Relaxed structures from a DFT study of the gas-phase ligand exchange MoO2F2 + AlH(CH3)2 → MoH(O)2F + Al(CH3)2F

They can include metastable forms and fragments. Learned potentials proposed many of the starting structures.

The products' complex (1 Al, 2 C, 2 F, 7 H, 1 Mo and 2 O atoms, singlet), relaxed in ωB97X-D3(BJ):
15
pbc="F F F"
Mo 1.559 -0.178 -1.757
F 0.48 -0.491 -3.206
F -0.212 0.999 -1.132
O 1.201 -0.826 -0.192
O 2.997 -0.87 -2.187
Al -0.405 0.086 0.403
C 0.077 1.177 1.935
H 0.282 0.559 2.825
H 0.977 1.783 1.74
H -0.735 1.873 2.206
C -1.88 -1.169 0.247
H -1.887 -1.676 -0.733
H -1.83 -1.952 1.023
H -2.856 -0.667 0.359
H 2.23 1.353 -1.531

The reactants' complex (1 Al, 2 C, 2 F, 7 H, 1 Mo and 2 O atoms, singlet), relaxed in ωB97X-D3(BJ):
15
pbc="F F F"
Mo -0.012 0.925 -2.034
F 1.796 1.063 -2.449
F -0.241 2.638 -2.7
O -0.723 -0.183 -3.022
O -0.99 1.033 -0.563
Al -0.184 -0.162 0.565
C -1.16 -1.829 0.737
H -1.667 -2.103 -0.203
H -0.493 -2.662 1.015
H -1.933 -1.759 1.522
C 1.015 0.699 1.826
H 1.542 1.558 1.381
H 1.779 -0.002 2.202
H 0.461 1.074 2.704
H 0.811 -0.29 -0.981

An intermediate (1 Al, 2 C, 2 F, 7 H, 1 Mo and 2 O atoms, singlet), relaxed in ωB97X-D3(BJ):
15
pbc="F F F"
Mo 0.291 -0.576 -2.25
F -1.034 0.493 -0.991
F -0.976 0.013 -3.478
O 1.755 0.007 -2.774
O 0.328 -2.231 -2.378
Al -0.178 0.213 0.562
C 0.796 1.797 1.103
H 1.603 1.551 1.815
H 0.133 2.522 1.605
H 1.258 2.31 0.244
C -1.079 -1.147 1.605
H -0.402 -1.596 2.352
H -1.936 -0.724 2.158
H -1.464 -1.964 0.974
H 0.906 -0.668 -0.546
